Relaxed point defects in W3Te4Se2 (C2/c)

Each is one defect in a periodic cell, named by the atoms that it adds and removes. Nearby atoms may have rearranged, and its site needn't be the most stable one. Unless it was free, the lattice is the bulk crystal's, which may come from another functional.

One W vacancy (Se12Te24W17, charge -4), relaxed in r2SCAN+rVV10:
53
Lattice="10.3627 0 -0.0269 5.1814 8.9812 -0.0135 -0.0628 0 14.0459" pbc="T T T"
Te 13.84 8.144 1.535
Te 3.485 2.042 1.598
Te 8.573 5.074 1.593
Te 10.371 2.172 1.812
Te 5.168 5.088 1.751
Te 10.333 7.927 1.792
Se 6.838 8.096 1.8
Se 6.904 2.046 1.889
Se 12.077 4.996 1.984
W 12.327 6.998 3.45
W 1.883 0.966 3.498
W 8.533 0.977 3.519
W 5.189 1.122 3.491
W 3.458 3.936 3.519
W 6.93 3.981 3.489
W 8.335 7.021 3.48
W 5.155 7.254 3.494
Se 8.62 5.068 4.995
Se 3.501 2.015 5.135
Te 10.357 7.919 5.143
Te 10.398 2.085 5.234
Te 5.178 5.095 5.248
Se 13.815 8.062 5.161
Te 12.06 4.967 5.296
Te 6.896 2.055 5.384
Te 6.851 8.099 5.434
Te 8.607 0.938 8.583
Te 3.404 3.951 8.595
Te 8.589 6.929 8.595
Te 5.117 0.936 8.797
Te 10.296 3.932 8.781
Te 5.122 6.928 8.793
Se 1.674 0.945 8.881
Se 6.853 3.932 8.876
Se 12.054 6.918 8.856
W 10.325 1.786 10.509
W 3.263 2.028 10.528
W 6.982 1.997 10.496
W 5.134 4.794 10.522
W 8.443 5.016 10.514
W 12.162 4.99 10.486
W 10.327 7.772 10.504
W 6.972 7.997 10.502
W 13.646 7.999 10.503
Se 8.59 0.957 12.144
Se 8.587 6.943 12.142
Te 5.14 0.944 12.228
Te 10.311 3.938 12.231
Se 3.408 3.955 12.165
Te 5.144 6.937 12.246
Te 1.676 0.93 12.448
Te 6.864 3.916 12.433
Te 12.053 6.896 12.417

One W vacancy (Se12Te24W17, charge -3, atomic moments summing to 0.7 μB), relaxed in r2SCAN+rVV10:
53
Lattice="10.3627 0 -0.0269 5.1814 8.9812 -0.0135 -0.0628 0 14.0459" pbc="T T T"
Te 13.84 8.149 1.536
Te 3.502 2.039 1.585
Te 8.574 5.072 1.611
Te 10.377 2.171 1.798
Te 5.174 5.098 1.757
Te 10.327 7.926 1.791
Se 6.834 8.099 1.799
Se 6.905 2.054 1.889
Se 12.083 4.981 1.995
W 12.312 6.988 3.449
W 1.899 0.972 3.485
W 8.53 0.986 3.517
W 5.196 1.121 3.49
W 3.465 3.925 3.512
W 6.923 3.983 3.498
W 8.331 7.022 3.485
W 5.15 7.259 3.497
Se 8.595 5.079 5.019
Se 3.511 2.011 5.135
Te 10.353 7.917 5.142
Te 10.415 2.123 5.159
Se 13.802 8.058 5.158
Te 12.051 4.944 5.289
Te 5.163 5.1 5.255
Te 6.894 2.057 5.391
Te 6.844 8.114 5.437
Te 8.6 0.94 8.598
Te 3.406 3.938 8.606
Te 8.588 6.923 8.598
Te 5.121 0.932 8.782
Te 10.3 3.932 8.768
Te 5.124 6.925 8.791
Se 1.681 0.944 8.902
Se 6.861 3.936 8.88
Se 12.047 6.92 8.87
W 10.317 1.81 10.509
W 3.294 2.011 10.529
W 6.963 1.996 10.495
W 5.136 4.797 10.522
W 8.464 5.005 10.516
W 12.146 4.984 10.488
W 10.316 7.788 10.507
W 6.968 7.983 10.507
W 13.652 7.995 10.502
Se 8.588 0.956 12.134
Se 8.589 6.935 12.143
Te 5.147 0.94 12.248
Se 3.409 3.945 12.154
Te 10.317 3.939 12.243
Te 5.141 6.933 12.25
Te 1.681 0.932 12.438
Te 6.867 3.92 12.43
Te 12.048 6.902 12.409

One interstitial Se atom (Se13Te24W18, charge -2), relaxed in r2SCAN+rVV10:
55
Lattice="10.3627 0 -0.0269 5.1814 8.9812 -0.0135 -0.0628 0 14.0459" pbc="T T T"
Te 8.641 5.082 1.727
Te 3.446 2.053 1.752
Te 13.822 8.012 1.758
Te 10.371 2.039 1.889
Te 5.151 5.021 1.925
Se 6.918 2.026 2.02
Se 12.12 5.027 2.046
Te 10.444 7.986 1.95
Se 6.865 7.992 2.118
W 8.568 0.981 3.641
W 5.18 1.159 3.64
W 7.023 3.988 3.615
W 10.363 4.163 3.628
W 1.844 0.987 3.664
W 3.371 3.981 3.72
W 12.252 6.94 3.711
W 8.565 6.975 3.672
W 5.155 7.113 3.713
Se 3.462 2.021 5.291
Se 8.636 5.023 5.258
Se 13.832 8.049 5.299
Te 10.382 2.05 5.358
Te 5.216 5.007 5.411
Te 10.397 8.033 5.376
Te 6.924 2.055 5.501
Te 6.913 8.037 5.542
Te 12.081 5.01 5.554
Te 8.558 0.939 8.45
Te 3.388 3.952 8.524
Te 8.567 6.947 8.474
Te 5.084 0.967 8.62
Te 10.299 3.97 8.551
Te 5.07 6.936 8.63
Se 1.668 0.979 8.74
Se 6.816 3.963 8.705
Se 12.029 6.953 8.741
W 10.278 1.898 10.271
W 6.922 2.02 10.299
W 8.485 4.949 10.295
W 10.301 7.861 10.34
W 6.889 8.005 10.329
W 3.288 1.995 10.399
W 5.121 4.849 10.383
W 12.08 5.003 10.35
W 13.649 8.001 10.363
Se 8.578 0.998 11.934
Se 8.556 6.901 11.859
Se 3.383 3.965 11.991
Te 5.159 0.982 12.119
Te 10.289 3.941 12.086
Te 5.129 6.959 12.132
Te 1.595 0.97 12.247
Te 6.863 3.929 12.236
Te 12.005 6.951 12.255
Se 8.504 8.677 14.018

One interstitial Se atom (Se13Te24W18, charge -1, atomic moments summing to 0.8 μB), relaxed in r2SCAN+rVV10:
55
Lattice="10.3627 0 -0.0269 5.1814 8.9812 -0.0135 -0.0628 0 14.0459" pbc="T T T"
Se 8.642 8.677 -0.004
Te 8.573 5.102 1.715
Te 13.76 8.042 1.732
Te 3.372 2.117 1.759
Te 10.305 2.069 1.894
Te 5.094 5.051 1.931
Se 6.852 2.056 2.004
Se 12.051 5.046 2.014
Te 10.325 8.047 1.986
Se 6.779 8.023 2.101
W 8.484 1 3.628
W 5.111 1.232 3.64
W 6.976 4.001 3.612
W 10.3 4.211 3.618
W 1.79 1.005 3.659
W 3.29 4.014 3.711
W 8.456 6.986 3.667
W 12.19 6.954 3.668
W 5.084 7.155 3.704
Se 3.39 2.061 5.296
Te 10.317 2.077 5.329
Se 8.573 5.046 5.26
Te 10.324 8.061 5.336
Se 13.747 8.069 5.284
Te 5.156 5.033 5.393
Te 6.87 2.077 5.508
Te 12.017 5.052 5.548
Te 6.84 8.062 5.549
Te 8.639 0.915 8.46
Te 3.441 3.923 8.526
Te 8.631 6.914 8.47
Te 5.157 0.94 8.614
Te 10.364 3.921 8.573
Te 5.133 6.912 8.636
Se 6.875 3.943 8.705
Se 1.736 0.942 8.773
Se 12.092 6.924 8.75
W 10.345 1.857 10.318
W 6.996 1.998 10.299
W 8.55 4.915 10.3
W 10.365 7.834 10.34
W 6.959 7.95 10.341
W 3.377 1.971 10.403
W 5.177 4.827 10.383
W 12.141 4.97 10.36
W 13.715 7.974 10.371
Se 8.635 6.851 11.862
Se 8.63 0.966 11.952
Se 3.45 3.938 11.997
Te 5.257 0.965 12.102
Te 10.35 3.917 12.11
Te 5.187 6.925 12.143
Te 6.923 3.907 12.236
Te 1.697 0.922 12.251
Te 12.066 6.921 12.258

One interstitial Te atom (Se12Te25W18, charge -2, atomic moments summing to 1.8 μB), loosely relaxed in r2SCAN+rVV10:
55
Lattice="10.3627 0 -0.0269 5.1814 8.9812 -0.0135 -0.0628 0 14.0459" pbc="T T T"
Te 8.634 5.062 1.703
Te 13.837 8.021 1.733
Te 3.581 1.996 1.81
Te 10.434 2.067 1.909
Te 5.272 5.011 1.926
Te 10.391 7.991 1.889
Se 6.943 7.994 2.043
Se 6.955 2.031 2.092
Se 12.144 4.959 2.382
W 8.644 0.98 3.648
W 1.929 0.959 3.655
W 5.233 1.057 3.7
W 7.067 4.035 3.684
W 10.19 4.165 3.692
W 8.594 6.941 3.664
W 5.203 7.107 3.656
W 12.206 7.069 3.69
W 3.615 3.889 3.762
Se 3.532 1.957 5.335
Se 13.874 8.043 5.274
Te 10.457 2.04 5.365
Se 8.611 5.074 5.378
Te 10.387 7.991 5.447
Te 6.981 2.03 5.508
Te 12.129 4.995 5.48
Te 5.285 5.062 5.478
Te 6.931 8.023 5.515
Te 8.512 1.051 8.544
Te 10.167 4.004 8.526
Te 8.472 7.034 8.547
Te 5.051 1.077 8.555
Se 6.833 4.001 8.65
Te 3.321 4.076 8.561
Te 4.985 7.035 8.636
Se 11.919 7.127 8.694
Se 1.567 1.03 8.756
W 3.258 1.969 10.337
W 5.273 4.94 10.333
W 8.406 4.993 10.345
W 11.797 5.187 10.261
W 10.232 8.05 10.33
W 10.259 2.001 10.378
W 6.801 2.133 10.363
W 6.768 8.089 10.379
W 13.536 8.083 10.379
Se 3.301 4.113 11.599
Se 8.492 7.033 11.908
Se 8.494 1.083 11.958
Te 10.187 4.063 12.134
Te 5.013 7.004 12.145
Te 5.05 1.081 12.167
Te 11.865 7.082 12.222
Te 1.608 1.049 12.294
Te 6.809 4.014 12.323
Te 12.91 4.526 13.995

One interstitial Te atom (Se12Te25W18, charge -1, atomic moments summing to 0.9 μB), loosely relaxed in r2SCAN+rVV10:
55
Lattice="10.3627 0 -0.0269 5.1814 8.9812 -0.0135 -0.0628 0 14.0459" pbc="T T T"
Te 12.924 4.539 -0.006
Te 8.636 5.058 1.708
Te 13.837 8.025 1.74
Te 3.579 2.002 1.819
Te 10.427 2.065 1.9
Te 5.269 5.012 1.93
Te 10.393 8 1.885
Se 6.952 2.032 2.097
Se 6.945 7.998 2.055
Se 12.14 4.97 2.403
W 1.916 0.976 3.657
W 8.648 0.984 3.651
W 5.231 1.057 3.705
W 7.064 4.037 3.685
W 10.192 4.147 3.694
W 8.611 6.944 3.664
W 5.201 7.103 3.661
W 12.202 7.085 3.694
W 3.614 3.897 3.771
Se 3.527 1.959 5.339
Se 13.876 8.048 5.278
Te 10.449 2.036 5.379
Se 8.614 5.072 5.375
Te 6.981 2.035 5.512
Te 12.124 5.003 5.482
Te 5.288 5.062 5.484
Te 6.939 8.027 5.504
Te 10.389 7.997 5.455
Te 5.055 1.06 8.521
Te 3.311 4.035 8.529
Te 10.163 4.013 8.528
Te 8.488 7.044 8.533
Te 8.501 1.033 8.553
Te 5.031 7.062 8.566
Se 6.776 4.032 8.722
Se 11.952 7.098 8.695
Se 1.563 1.038 8.755
W 3.278 1.949 10.33
W 5.131 5.045 10.325
W 8.417 5.03 10.339
W 11.857 5.145 10.258
W 10.255 8.053 10.319
W 10.251 2.008 10.371
W 6.756 2.096 10.361
W 13.626 8.012 10.369
W 6.765 8.086 10.372
Se 3.298 4.048 11.652
Se 8.488 1.054 11.932
Se 8.511 7.05 11.904
Te 10.187 4.071 12.124
Te 5.052 1.055 12.184
Te 5.055 7.027 12.195
Te 11.899 7.059 12.205
Te 1.604 1.056 12.283
Te 6.766 4.043 12.254

One interstitial Te atom (Se12Te25W18, charge -3, atomic moments summing to 0.9 μB), relaxed in r2SCAN+rVV10:
55
Lattice="10.3627 0 -0.0269 5.1814 8.9812 -0.0135 -0.0628 0 14.0459" pbc="T T T"
Te 12.954 4.537 -0.02
Te 8.624 5.09 1.633
Te 13.818 8.026 1.709
Te 3.604 1.986 1.797
Te 10.377 7.961 1.936
Te 10.446 2.096 1.958
Te 5.287 5.019 1.965
Se 6.92 7.996 2.003
Se 6.965 2.033 2.059
Se 12.148 4.891 2.411
W 8.613 0.967 3.64
W 1.981 0.918 3.652
W 5.251 1.095 3.696
W 7.137 4.028 3.674
W 10.11 4.264 3.681
W 8.49 6.895 3.662
W 12.261 7.023 3.683
W 5.19 7.166 3.652
W 3.629 3.839 3.768
Te 10.473 2.076 5.3
Se 13.858 8.053 5.291
Se 3.56 1.936 5.354
Te 5.305 5.067 5.438
Se 8.596 5.089 5.444
Te 10.377 7.96 5.388
Te 6.993 2.028 5.519
Te 12.132 4.952 5.467
Te 6.907 8.028 5.538
Te 5.053 1.075 8.549
Te 8.517 1.056 8.542
Te 10.169 4.004 8.523
Te 8.472 7.038 8.55
Se 6.835 4.003 8.647
Te 3.323 4.081 8.561
Te 4.98 7.032 8.642
Se 11.915 7.13 8.693
Se 1.567 1.034 8.761
W 3.263 1.975 10.338
W 5.277 4.935 10.335
W 8.408 4.991 10.346
W 11.797 5.191 10.265
W 10.234 8.052 10.334
W 10.258 2.004 10.384
W 6.805 2.137 10.363
W 6.767 8.091 10.382
W 13.531 8.087 10.381
Se 3.303 4.118 11.609
Se 8.492 7.034 11.91
Se 8.493 1.084 11.962
Te 10.191 4.064 12.142
Te 5.01 7.003 12.145
Te 5.054 1.085 12.17
Te 11.865 7.084 12.231
Te 1.61 1.052 12.299
Te 6.812 4.013 12.329

One interstitial W atom (Se12Te24W19, charge +4), loosely relaxed in r2SCAN+rVV10:
55
Lattice="10.3627 0 -0.0269 5.1814 8.9812 -0.0135 -0.0628 0 14.0459" pbc="T T T"
W 8.533 8.018 0.302
Te 8.683 5.342 1.396
Te 3.521 2.104 1.452
Te 13.895 8.171 1.525
Te 10.39 2.224 1.644
Te 5.172 5.129 1.676
Se 12.176 5.142 1.741
Te 10.655 8.252 1.743
Se 7.002 2.237 1.833
Se 6.764 8.21 1.899
W 8.635 7.272 3.347
W 8.64 1.144 3.423
W 1.861 1.2 3.432
W 5.248 1.356 3.433
W 3.389 4.069 3.433
W 7.06 4.218 3.369
W 10.435 4.355 3.35
W 12.316 7.032 3.436
W 5.176 7.19 3.471
Se 8.711 5.3 4.935
Se 3.507 2.158 5.081
Se 13.876 8.174 5.058
Te 10.423 2.247 5.156
Te 5.222 5.117 5.202
Te 10.471 8.196 5.154
Te 6.999 2.254 5.298
Te 12.135 5.123 5.327
Te 6.959 8.194 5.293
Te 8.518 0.849 8.699
Te 3.333 3.803 8.714
Te 8.504 6.79 8.704
Te 5.045 0.83 8.832
Te 10.218 3.797 8.83
Te 5.048 6.798 8.778
Se 11.987 6.804 8.929
Se 1.592 0.837 8.983
Se 6.794 3.786 8.989
W 10.282 7.719 10.545
W 6.795 7.865 10.546
W 13.628 7.859 10.546
W 10.246 1.701 10.604
W 6.85 1.836 10.611
W 3.227 1.851 10.617
W 5.071 4.735 10.585
W 8.415 4.822 10.607
W 12.036 4.86 10.556
Se 8.514 6.861 12.095
Se 8.52 0.811 12.196
Se 3.337 3.839 12.184
Te 10.259 3.822 12.331
Te 5.054 6.814 12.332
Te 5.002 0.776 12.374
Te 11.999 6.805 12.433
Te 6.775 3.795 12.485
Te 1.654 0.777 12.563

One interstitial W atom (Se12Te24W19, charge +3, atomic moments summing to 0.9 μB), loosely relaxed in r2SCAN+rVV10:
55
Lattice="10.3627 0 -0.0269 5.1814 8.9812 -0.0135 -0.0628 0 14.0459" pbc="T T T"
W 8.502 7.963 0.286
Te 8.67 5.291 1.424
Te 3.499 2.147 1.513
Te 13.875 8.166 1.57
Te 10.382 2.221 1.682
Te 5.172 5.133 1.708
Te 10.63 8.248 1.728
Se 12.163 5.138 1.787
Se 6.985 2.227 1.862
Se 6.77 8.191 1.936
W 7.054 4.206 3.415
W 10.427 4.346 3.406
W 8.629 7.245 3.378
W 8.622 1.145 3.462
W 1.856 1.185 3.464
W 5.233 1.339 3.46
W 3.394 4.085 3.48
W 12.284 7.032 3.478
W 5.166 7.186 3.51
Se 8.701 5.289 4.981
Se 3.499 2.159 5.109
Se 13.856 8.17 5.091
Te 10.416 2.234 5.192
Te 5.223 5.12 5.248
Te 10.445 8.186 5.184
Te 6.98 2.24 5.333
Te 6.954 8.179 5.322
Te 12.123 5.131 5.369
Te 8.533 0.853 8.666
Te 3.344 3.81 8.677
Te 5.058 6.813 8.748
Te 8.52 6.803 8.67
Te 5.061 0.844 8.787
Te 10.229 3.801 8.782
Se 6.8 3.801 8.948
Se 11.992 6.817 8.899
Se 1.613 0.842 8.95
W 5.079 4.745 10.548
W 12.034 4.861 10.515
W 10.29 7.743 10.516
W 6.813 7.871 10.516
W 13.639 7.862 10.513
W 10.265 1.715 10.565
W 3.253 1.854 10.579
W 6.856 1.852 10.568
W 8.434 4.825 10.562
Se 3.343 3.845 12.146
Se 8.526 6.849 12.058
Se 8.532 0.825 12.155
Te 5.033 0.802 12.348
Te 10.27 3.821 12.305
Te 5.063 6.822 12.303
Te 6.789 3.806 12.448
Te 12.005 6.806 12.399
Te 1.675 0.782 12.53

Se in place of one W atom (Se13Te24W17, charge +2), loosely relaxed in r2SCAN+rVV10:
54
Lattice="10.3627 0 -0.0269 5.1814 8.9812 -0.0135 -0.0628 0 14.0459" pbc="T T T"
Te 3.49 2.054 1.634
Te 8.544 5.232 1.571
Te 13.847 8.061 1.567
Te 10.442 1.88 1.659
Te 5.229 5.079 1.658
Te 10.404 8.002 1.743
Se 6.855 8.024 1.832
Se 6.94 2.059 1.91
Se 12.18 5.037 2.071
W 1.858 0.907 3.515
W 8.613 0.992 3.535
W 5.23 1.098 3.508
Se 9.599 3.618 3.526
W 3.576 4.026 3.496
W 6.911 4.061 3.507
W 5.189 7.107 3.52
W 8.494 7.141 3.509
W 12.272 7.095 3.549
Se 3.507 2.051 5.081
Se 8.478 5.252 5.168
Se 13.89 8.081 5.162
Te 12.191 5.075 5.296
Te 10.397 8.022 5.283
Te 10.507 1.889 5.381
Te 6.927 2.079 5.404
Te 5.199 5.081 5.38
Te 6.871 8.042 5.464
Te 8.567 0.946 8.601
Te 3.375 3.941 8.604
Te 8.578 6.932 8.605
Te 5.105 0.944 8.742
Te 10.29 3.944 8.725
Te 5.103 6.941 8.755
Se 1.664 0.948 8.901
Se 6.85 3.942 8.879
Se 12.028 6.926 8.862
W 10.293 1.855 10.479
W 3.295 2.001 10.5
W 6.915 1.988 10.477
W 5.112 4.838 10.486
W 8.485 4.985 10.49
W 12.105 4.978 10.47
W 10.304 7.831 10.48
W 6.924 7.973 10.482
W 13.649 7.983 10.474
Se 8.569 0.958 12.092
Se 3.397 3.948 12.111
Se 8.58 6.942 12.094
Te 5.125 0.949 12.244
Te 10.308 3.946 12.238
Te 5.12 6.937 12.235
Te 1.668 0.936 12.385
Te 6.847 3.925 12.37
Te 12.031 6.912 12.368

Se in place of one W atom (Se13Te24W17, charge +4), loosely relaxed in r2SCAN+rVV10:
54
Lattice="10.3627 0 -0.0269 5.1814 8.9812 -0.0135 -0.0628 0 14.0459" pbc="T T T"
Te 8.413 5.193 1.601
Te 13.789 8.042 1.592
Te 10.4 1.843 1.668
Te 3.493 2.043 1.671
Te 5.108 5.074 1.658
Se 6.813 8.014 1.847
Te 10.34 7.994 1.78
Se 12.238 5.105 1.92
Se 6.926 2.069 2.015
Se 10.212 4.018 3.068
W 1.88 0.897 3.537
W 8.592 0.918 3.59
W 5.189 1.082 3.57
W 3.553 3.987 3.599
W 6.785 4.087 3.556
W 5.131 7.081 3.561
W 12.205 7.101 3.575
W 8.429 7.183 3.566
Se 8.523 5.168 5.052
Se 3.479 2.022 5.167
Se 13.82 8.014 5.214
Te 10.448 1.977 5.277
Te 10.349 8.006 5.345
Te 6.937 2.091 5.419
Te 12.089 4.994 5.369
Te 5.156 5.071 5.458
Te 6.804 8.062 5.543
Te 8.604 0.948 8.59
Te 3.396 3.941 8.607
Te 8.595 6.922 8.595
Te 5.131 0.941 8.722
Te 10.31 3.938 8.715
Te 5.127 6.932 8.748
Se 1.679 0.955 8.895
Se 6.867 3.944 8.88
Se 12.039 6.93 8.861
W 10.314 1.858 10.474
W 3.333 1.977 10.482
W 6.929 1.984 10.458
W 5.126 4.837 10.479
W 8.519 4.971 10.479
W 12.107 4.981 10.458
W 10.312 7.841 10.467
W 6.935 7.977 10.461
W 13.681 7.97 10.454
Se 8.588 0.947 12.068
Se 3.409 3.938 12.086
Se 8.594 6.937 12.07
Te 5.153 0.943 12.245
Te 10.329 3.94 12.245
Te 5.143 6.936 12.232
Te 1.693 0.931 12.375
Te 6.863 3.916 12.36
Te 12.049 6.922 12.355

Se in place of one W atom (Se13Te24W17, charge -2), loosely relaxed in r2SCAN+rVV10:
54
Lattice="10.3627 0 -0.0269 5.1814 8.9812 -0.0135 -0.0628 0 14.0459" pbc="T T T"
Te 8.351 5.226 1.275
Te 13.846 8.04 1.502
Te 3.536 2.004 1.606
Te 10.383 2.013 1.748
Te 5.124 5.066 1.729
Te 10.378 7.899 1.823
Se 6.873 8.046 1.935
Se 7.022 2.09 2
Se 12.135 5.012 1.982
W 8.671 0.839 3.52
W 1.87 1.029 3.499
W 5.237 1.088 3.499
W 3.467 3.919 3.514
W 6.994 4.21 3.505
Se 9.587 4.447 3.514
W 8.449 6.848 3.525
W 12.366 7.02 3.492
W 5.108 7.139 3.517
Se 3.538 1.985 5.124
Te 10.419 2.013 5.24
Te 10.4 7.918 5.178
Se 13.851 8.008 5.235
Te 7.002 2.09 5.298
Te 5.13 5.058 5.292
Te 12.171 5.032 5.373
Te 6.871 8.09 5.364
Se 8.268 5.227 5.523
Te 8.606 0.933 8.588
Te 3.405 3.925 8.604
Te 8.595 6.939 8.612
Te 5.127 0.931 8.733
Te 10.306 3.929 8.731
Te 5.13 6.923 8.743
Se 1.683 0.944 8.891
Se 6.863 3.927 8.878
Se 12.054 6.92 8.859
W 10.323 1.831 10.492
W 3.32 1.983 10.513
W 6.941 1.965 10.474
W 5.132 4.824 10.496
W 8.495 4.981 10.496
W 12.125 4.972 10.469
W 10.334 7.824 10.488
W 6.936 7.978 10.49
W 13.684 7.97 10.481
Se 8.594 0.943 12.103
Se 3.41 3.937 12.119
Se 8.599 6.94 12.091
Te 10.326 3.934 12.243
Te 5.152 0.934 12.256
Te 5.147 6.924 12.253
Te 1.685 0.928 12.414
Te 6.857 3.898 12.371
Te 12.057 6.901 12.379

Se in place of one W atom (Se13Te24W17, charge -1, atomic moments summing to 0.7 μB), loosely relaxed in r2SCAN+rVV10:
54
Lattice="10.3627 0 -0.0269 5.1814 8.9812 -0.0135 -0.0628 0 14.0459" pbc="T T T"
Te 8.346 5.229 1.275
Te 13.857 8.061 1.495
Te 3.55 1.998 1.595
Te 5.13 5.079 1.716
Te 10.398 2.016 1.778
Te 10.374 7.899 1.811
Se 6.864 8.039 1.932
Se 7.023 2.098 2.005
Se 12.155 5.005 1.991
W 8.662 0.851 3.533
W 1.89 1.015 3.492
W 5.242 1.083 3.497
W 3.498 3.908 3.509
W 6.976 4.223 3.51
Se 9.557 4.479 3.504
W 8.44 6.86 3.522
W 12.352 7.021 3.478
W 5.102 7.135 3.521
Se 3.552 1.974 5.124
Te 10.438 2.011 5.231
Te 10.398 7.916 5.177
Se 13.841 7.998 5.237
Te 6.994 2.1 5.305
Te 12.166 4.984 5.316
Te 5.127 5.07 5.314
Te 6.86 8.093 5.371
Se 8.257 5.235 5.528
Te 8.602 0.931 8.593
Te 3.404 3.922 8.614
Te 8.596 6.939 8.616
Te 5.128 0.929 8.731
Te 10.305 3.929 8.729
Te 5.13 6.924 8.746
Se 1.685 0.942 8.899
Se 6.864 3.929 8.882
Se 12.052 6.919 8.867
W 10.32 1.837 10.491
W 3.327 1.977 10.514
W 6.938 1.963 10.474
W 5.132 4.829 10.498
W 8.501 4.979 10.497
W 12.116 4.967 10.474
W 10.332 7.828 10.49
W 6.934 7.972 10.492
W 13.687 7.969 10.483
Se 8.593 0.943 12.1
Se 3.411 3.934 12.116
Se 8.599 6.938 12.092
Te 10.324 3.933 12.246
Te 5.155 0.933 12.26
Te 5.146 6.924 12.255
Te 1.686 0.927 12.409
Te 6.857 3.898 12.367
Te 12.055 6.902 12.377

Te in place of one W atom (Se12Te25W17, charge +2), relaxed in r2SCAN+rVV10:
54
Lattice="10.3627 0 -0.0269 5.1814 8.9812 -0.0135 -0.0628 0 14.0459" pbc="T T T"
Te 13.876 8.103 1.534
Te 3.472 2.039 1.632
Te 5.207 5.069 1.63
Te 8.496 5.221 1.614
Te 10.446 1.855 1.686
Te 10.371 7.994 1.705
Se 6.853 8.012 1.798
Se 6.919 2.052 1.936
Se 12.254 5.115 1.865
W 12.277 7.087 3.432
W 1.869 0.841 3.526
W 5.187 1.073 3.503
W 3.561 4.028 3.48
W 6.855 4.043 3.534
W 5.194 7.1 3.502
W 8.462 7.19 3.524
W 8.573 0.969 3.556
Te 9.774 3.73 3.683
Se 3.476 2.053 5.075
Se 13.845 8.013 5.136
Te 12.157 5.033 5.207
Te 10.421 7.984 5.249
Se 8.379 5.298 5.256
Te 6.894 2.056 5.416
Te 5.163 5.068 5.364
Te 10.473 1.741 5.496
Te 6.849 8.017 5.505
Te 8.574 0.951 8.611
Te 3.388 3.955 8.61
Te 8.596 6.944 8.615
Te 5.115 0.954 8.737
Te 10.302 3.955 8.72
Te 5.113 6.948 8.752
Se 1.675 0.96 8.904
Se 6.86 3.954 8.884
Se 12.036 6.939 8.87
W 10.304 1.87 10.48
W 3.317 2.003 10.501
W 6.92 1.995 10.48
W 5.125 4.853 10.491
W 8.506 4.991 10.492
W 12.107 4.986 10.475
W 10.316 7.851 10.49
W 6.93 7.979 10.482
W 13.669 7.987 10.48
Se 8.583 0.966 12.091
Se 3.408 3.955 12.108
Se 8.591 6.948 12.094
Te 10.321 3.953 12.248
Te 5.137 6.945 12.243
Te 5.139 0.961 12.255
Te 1.679 0.944 12.38
Te 6.866 3.936 12.371
Te 12.047 6.926 12.372

Te in place of one W atom (Se12Te25W17, charge +4), relaxed in r2SCAN+rVV10:
54
Lattice="10.3627 0 -0.0269 5.1814 8.9812 -0.0135 -0.0628 0 14.0459" pbc="T T T"
Te 8.578 5.073 1.487
Te 10.254 7.979 1.509
Te 3.514 1.847 1.607
Te 13.788 8.065 1.578
Te 10.405 2.097 1.712
Te 5.277 5.09 1.686
Se 6.909 7.983 1.772
Se 6.9 2.033 1.91
Se 11.897 5.205 1.881
W 5.245 7.199 3.449
W 1.746 0.815 3.477
W 5.286 0.858 3.48
W 8.607 1.042 3.479
W 7.091 4.032 3.494
W 10.152 4.195 3.478
W 8.559 7.007 3.487
W 11.973 7.228 3.453
Te 3.294 3.966 3.558
Se 13.799 8.04 5.023
Se 3.516 1.772 5.104
Te 10.434 2.081 5.23
Se 8.585 5.085 5.188
Te 5.315 5.119 5.299
Te 6.909 2.034 5.354
Te 11.892 5.237 5.378
Te 10.278 7.991 5.435
Te 6.873 8 5.46
Te 8.604 0.947 8.633
Te 3.416 3.943 8.645
Te 5.126 0.95 8.749
Te 10.305 3.94 8.742
Te 8.59 6.931 8.664
Te 5.121 6.928 8.753
Se 1.684 0.948 8.938
Se 6.866 3.94 8.917
Se 12.053 6.935 8.914
W 10.328 1.872 10.518
W 3.34 1.988 10.536
W 6.92 1.968 10.507
W 5.144 4.866 10.528
W 8.514 4.963 10.527
W 12.102 4.962 10.502
W 10.336 7.872 10.517
W 6.898 7.96 10.523
W 13.706 7.972 10.513
Se 8.603 0.956 12.115
Se 3.422 3.949 12.131
Se 8.6 6.941 12.1
Te 5.15 0.96 12.292
Te 10.332 3.94 12.288
Te 5.145 6.931 12.308
Te 1.695 0.937 12.42
Te 6.864 3.919 12.4
Te 12.059 6.915 12.387

Te in place of one W atom (Se12Te25W17, charge -2), relaxed in r2SCAN+rVV10:
54
Lattice="10.3627 0 -0.0269 5.1814 8.9812 -0.0135 -0.0628 0 14.0459" pbc="T T T"
Se 11.729 5.257 1.476
Te 3.471 1.993 1.623
Te 8.587 5.081 1.575
Te 13.822 7.971 1.646
Te 5.284 5.069 1.725
Se 6.93 7.999 1.705
Te 10.302 8.078 1.737
Te 10.449 2.097 1.803
Se 6.975 1.996 1.867
W 1.849 0.781 3.489
W 8.618 0.984 3.491
W 5.24 1.152 3.481
W 7.072 3.95 3.481
W 10.346 4.318 3.476
Te 2.875 4.379 3.501
W 12.032 6.902 3.454
W 8.469 7.023 3.48
W 5.364 7.205 3.477
Se 13.821 7.94 5.002
Se 3.47 1.954 5.075
Te 10.478 2.102 5.149
Se 8.592 5.079 5.121
Te 5.279 5.069 5.231
Te 10.314 8.085 5.199
Te 6.97 2.009 5.372
Te 6.911 8.021 5.5
Te 11.774 5.264 5.706
Te 8.607 0.939 8.628
Te 3.411 3.939 8.648
Te 8.599 6.929 8.642
Te 5.127 0.951 8.766
Te 10.299 3.924 8.777
Te 5.133 6.925 8.765
Se 1.694 0.947 8.93
Se 6.866 3.942 8.918
Se 12.052 6.948 8.918
W 10.329 1.837 10.528
W 3.33 1.991 10.549
W 6.942 1.98 10.514
W 5.14 4.844 10.539
W 8.501 4.983 10.538
W 12.112 4.981 10.509
W 10.32 7.853 10.526
W 6.935 7.975 10.52
W 13.704 7.983 10.518
Se 8.598 0.952 12.143
Se 8.597 6.945 12.135
Se 3.412 3.95 12.15
Te 5.154 0.959 12.301
Te 10.323 3.934 12.279
Te 5.152 6.934 12.301
Te 1.695 0.929 12.442
Te 6.864 3.918 12.424
Te 12.056 6.935 12.396
